Relaxed surfaces of GeWO4 (Cc)

Miller indices refer to the conventional cell with roughly a = 11.9 Å, b = 4.9 Å, c = 5.5 Å, beta = 104.2°. A slab's termination, or an adsorbate's site, needn't be the most stable one. Unless it was free, the lattice is the bulk crystal's, which may come from another functional.

A (20-3) slab (12 Ge, 48 O and 12 W atoms), relaxed in r2SCAN with the first 28 atoms held:
72
Lattice="4.9313 0 0 2.4657 17.3647 0 0 0 25.641" pbc="T T F"
Ge 3.347 16.994 10.79
O 2.899 4.432 10.923
O 2.369 9.022 11.044
O 4.808 7.936 11.177
O 5.422 12.5 11.38
W 6.148 14.162 11.355
Ge 4.05 11.145 11.708
O 6.964 15.947 11.841
O 5.028 3.173 11.963
O 2.589 2.087 12.096
O 1.975 6.65 12.299
W 1.249 8.312 12.274
Ge 3.347 5.295 12.627
O 5.365 10.097 12.76
O 4.835 14.688 12.881
O 2.342 13.602 13.014
O 0.49 0.8 13.217
W 1.217 2.463 13.192
Ge 6.515 16.81 13.545
O 2.033 4.248 13.678
O 2.562 8.838 13.8
O 5.055 7.752 13.933
O 4.441 12.315 14.136
W 3.715 13.978 14.111
Ge 5.813 10.96 14.464
O 2.899 15.763 14.597
O 4.835 2.988 14.718
O 2.342 1.903 14.851
O 0.761 1.934 6.863
O 2.676 14.466 7.206
Ge 6.743 16.27 7.38
O 1.852 4.461 7.463
O 5.186 15.301 7.8
W 1.176 3.018 8.123
O 2.823 9.505 8.159
O 5.071 7.947 8.587
O 4.421 12.73 8.616
W 3.807 14.456 8.595
O 4.629 3.507 9.121
O 2.842 16.15 9.08
Ge 5.746 11.536 9.194
O 2.336 2.196 9.308
Ge 0.946 6.377 9.327
O 2.634 7.051 9.365
W 3.587 8.632 9.404
O 4.554 10.348 10.037
O 2.457 13.806 10.08
O 4.887 14.881 10.291
O 4.499 1.099 10.448
W 3.674 2.739 10.599
O 2.877 6.504 15.016
W 3.667 8.116 15.025
Ge 1.485 5.084 15.318
O 4.574 9.88 15.603
O 5.082 14.582 15.565
O 2.777 13.332 15.831
Ge 1.745 0.261 16.014
O 4.908 0.887 16.236
W 3.846 2.355 16.219
O 2.807 4.236 16.353
O 2.41 8.73 16.542
O 4.715 7.37 16.689
W 6.175 13.737 16.695
O 2.573 1.535 17.238
O 5.406 12.165 17.179
Ge 3.991 10.912 17.275
O 4.729 3.336 17.549
W 5.942 8.309 17.618
Ge 3.787 4.89 17.79
O 6.488 14.717 18.055
O 5.136 9.752 18.337
O 1.568 7.276 18.858

A (22-3) slab (16 Ge, 64 O and 16 W atoms), relaxed in r2SCAN with the first 35 atoms held:
96
Lattice="6.446 0 0 1.7062 16.5661 0 0 0 26.4019" pbc="T T F"
O 1.871 14.284 11.034
W 3.891 14.263 11.131
Ge 2.225 4.096 11.195
O 2.343 2.118 11.253
O 3.488 9.65 11.434
O 5.622 13.969 11.585
O 4.923 4.617 11.666
W 2.312 10.968 11.848
O 3.48 12.332 11.789
O 7.359 9.492 12.287
O 4.189 0.602 12.378
Ge 0.928 1.319 12.351
O 5.184 7.739 12.507
W 7.204 7.718 12.604
O 7.363 12.139 12.726
Ge 7.245 14.117 12.668
O 0.355 3.105 12.908
O 2.49 7.424 13.058
O 3.496 14.638 13.139
W 5.625 4.423 13.321
O 6.793 5.786 13.262
O 4.226 2.946 13.761
Ge 5.947 11.34 13.824
O 2.762 10.622 13.851
O 2.051 1.194 13.98
W 4.071 1.173 14.077
Ge 4.112 7.572 14.141
O 4.23 5.594 14.199
O 5.374 13.125 14.381
O 5.803 0.879 14.531
O 6.809 8.093 14.613
O 5.366 15.807 14.736
W 4.198 14.443 14.795
O 2.799 12.967 15.234
O 6.075 4.077 15.324
O 4.156 14.263 6.352
O 6.721 10.584 7.481
O 3.62 10.191 7.627
O 2.228 12.39 7.562
W 3.181 13.913 7.713
O 5.66 3.86 7.935
Ge 1.184 4.11 7.991
O 1.115 6.054 7.987
O 1.979 15.191 8.145
W 1.928 10.477 8.248
O 2.927 1.392 8.675
O 1.665 8.687 8.664
Ge 5.206 10.451 8.719
O 5.477 8.569 8.872
W 6.819 7.326 9.047
O 4.143 13.737 9.245
O 5.377 6.05 9.447
Ge 7.073 14.456 9.461
Ge 6.451 1.042 9.603
O 3.34 4.181 9.62
W 5.155 4.254 9.634
O 6.787 16.316 9.845
O 0.722 4.01 9.939
O 1.712 11.088 9.984
W 3.511 0.942 10.207
O 5.102 2.23 10.172
O 4.123 16.025 10.53
O 0.961 7.181 10.814
Ge 3.827 7.832 11.147
O 7.028 11.223 15.437
Ge 1.002 0.94 15.652
W 2.698 11.231 15.728
O 2.805 15.544 15.752
Ge 3.396 5.15 15.891
O 2.65 6.716 15.897
O 2.399 9.227 15.938
O 3.695 1.672 16.088
O 4.51 11.065 16.053
W 1.228 7.947 16.319
O 2.031 4.148 16.525
O 6.749 6.208 16.768
O 5.943 8.875 16.804
Ge 6.032 10.686 16.815
O 4.836 14.112 16.788
W 6.665 4.432 16.975
Ge 7.896 14.72 17.006
O 6.03 2.493 17.216
O 4.52 4.83 17.173
O 2.137 11.421 17.362
O 7.384 16.532 17.524
W 4.607 1.424 17.614
O 1.395 8.218 18.137
O 3.164 0.154 18.277
W 4.415 14.949 18.324
O 6.129 10.708 18.535
O 2.633 14.727 18.506
O 6.321 4.404 18.804
Ge 6.161 8.853 18.88
O 4.141 2.554 18.994
Ge 4.475 4.409 19.225
O 5.243 14.194 19.603

A (10-1) slab (16 Ge, 64 O and 16 W atoms), relaxed in r2SCAN with the first 40 atoms held:
96
Lattice="9.8627 0 0 0 11.8427 0 0 0 25.5144" pbc="T T F"
O 0.49 0.778 10.972
O 5.422 0.778 10.972
O 1.975 6.7 10.972
O 6.907 6.7 10.972
Ge 3.347 5.31 11.086
Ge 8.279 5.31 11.086
Ge 4.05 11.231 11.086
Ge 8.981 11.231 11.086
W 1.217 2.425 11.205
W 6.148 2.425 11.205
W 1.249 8.346 11.205
W 6.18 8.346 11.205
O 2.033 4.112 11.962
O 6.964 4.112 11.962
O 0.433 10.034 11.962
O 5.365 10.034 11.962
O 2.342 1.614 12.757
O 7.273 1.614 12.757
O 4.835 2.707 12.794
O 9.766 2.707 12.794
O 0.124 7.535 12.757
O 5.055 7.535 12.757
O 2.562 8.628 12.794
O 7.494 8.628 12.794
O 4.441 0.169 13.665
O 9.372 0.169 13.665
O 2.956 6.09 13.665
O 7.887 6.09 13.665
Ge 1.584 4.701 13.779
Ge 6.515 4.701 13.779
Ge 0.882 10.622 13.779
Ge 5.813 10.622 13.779
W 3.715 1.815 13.898
W 8.646 1.815 13.898
W 3.682 7.736 13.898
W 8.614 7.736 13.898
O 2.899 3.503 14.656
O 7.83 3.503 14.656
O 4.498 9.424 14.656
O 9.43 9.424 14.656
O 8.552 4.011 7.229
O 3.776 9.932 7.229
O 2.477 3.501 7.294
O 9.851 9.422 7.294
O 5.233 3.466 7.534
O 7.095 9.387 7.534
Ge 7.28 5.548 7.77
Ge 5.048 11.47 7.77
Ge 1.849 5.175 7.95
Ge 0.616 11.096 7.95
O 9.2 1.456 7.951
O 3.128 7.377 7.951
O 3.901 1.174 8.157
O 8.427 7.095 8.157
W 3.852 2.962 8.418
W 8.477 8.883 8.418
W 8.69 2.95 8.678
W 3.638 8.871 8.678
O 3.042 4.747 9.283
O 9.286 10.668 9.283
O 7.681 4.684 9.397
O 4.647 10.605 9.397
O 0.191 3.397 9.839
O 2.274 9.318 9.839
O 7.465 2.156 9.88
O 4.864 8.078 9.88
O 2.541 2.27 10.06
O 4.996 3.241 10.09
O 9.787 8.192 10.06
O 7.332 9.163 10.09
O 2.481 0.755 15.274
O 9.847 6.676 15.274
O 0.093 2.269 15.402
O 2.373 8.19 15.402
O 7.662 0.96 15.452
O 4.666 6.881 15.452
O 4.673 2.144 15.607
O 7.655 8.065 15.607
O 7.027 5.605 16.15
O 5.301 11.526 16.15
W 1.419 1.584 16.439
Ge 3.888 3.775 16.392
W 1.047 7.506 16.439
Ge 8.441 9.697 16.392
W 6.325 1.177 16.65
Ge 8.023 4.098 16.601
W 6.003 7.098 16.65
Ge 4.305 10.019 16.601
O 6.546 2.997 17.013
O 5.782 8.918 17.013
O 2.476 2.787 17.298
O 9.852 8.708 17.298
O 0.788 0.398 17.493
O 1.678 6.319 17.493
O 6.83 0.58 18.158
O 5.498 6.501 18.158
